Relaxed point defects in KCdP (P63/mmc)

Each is one defect in a periodic cell, named by the atoms that it adds and removes. Nearby atoms may have rearranged, and its site needn't be the most stable one. Unless it was free, the lattice is the bulk crystal's, which may come from another functional.

One Cd vacancy (Cd23K24P24, net moment 0.6 μB), relaxed in r2SCAN:
71
Lattice="0 0 9.9523 13.1891 7.6147 0 -13.1891 7.6147 0" pbc="T T T"
K -6.56 3.794 0.001
K 6.56 3.794 0.001
K -4.369 7.589 0.001
K 4.369 7.589 0.001
K -2.191 11.458 0.001
K 2.191 11.458 0.001
Cd -2.193 1.271 2.488
Cd 2.193 1.271 2.488
P 0 2.537 2.488
Cd -4.336 5.041 2.488
Cd 4.336 5.041 2.488
Cd -8.773 5.079 2.488
Cd 0 5.07 2.488
Cd 8.773 5.079 2.488
P -6.559 6.324 2.488
P 6.559 6.324 2.488
P -10.973 6.353 2.488
P -2.182 6.356 2.488
P 2.182 6.356 2.488
P 10.973 6.353 2.488
Cd -6.588 8.863 2.488
Cd -2.185 8.898 2.488
Cd 2.185 8.898 2.488
Cd 6.588 8.863 2.488
P -8.791 10.132 2.488
P 8.791 10.132 2.488
P -4.396 10.152 2.488
P 0 10.193 2.488
P 4.396 10.152 2.488
Cd 0 12.76 2.488
K -6.56 3.794 4.975
K 6.56 3.794 4.975
K -8.789 7.612 4.982
K -4.369 7.589 4.975
K 0 7.619 4.983
K 4.369 7.589 4.975
K 8.789 7.612 4.982
K -2.191 11.458 4.975
K 2.191 11.458 4.975
K 0 0.194 5.159
K -2.028 3.709 5.159
K 2.028 3.709 5.159
P -4.378 5.064 7.464
P 0 5.116 7.464
P 4.378 5.064 7.464
Cd -6.573 6.331 7.464
Cd 6.573 6.331 7.464
Cd -10.956 6.363 7.464
Cd -2.165 6.365 7.464
Cd 2.165 6.365 7.464
Cd 10.956 6.363 7.464
P -10.956 8.862 7.464
P -6.569 8.868 7.464
P -2.198 8.911 7.464
P 2.198 8.911 7.464
P 6.569 8.868 7.464
P 10.956 8.862 7.464
Cd -8.791 10.112 7.464
Cd 8.791 10.112 7.464
Cd -4.396 10.152 7.464
Cd 0 10.177 7.464
Cd 4.396 10.152 7.464
P -4.421 12.675 7.464
P 0 12.712 7.464
P 4.421 12.675 7.464
K 0 0.194 9.769
K -2.028 3.709 9.769
K 2.028 3.709 9.769
K -8.789 7.612 9.946
K 0 7.619 9.946
K 8.789 7.612 9.946
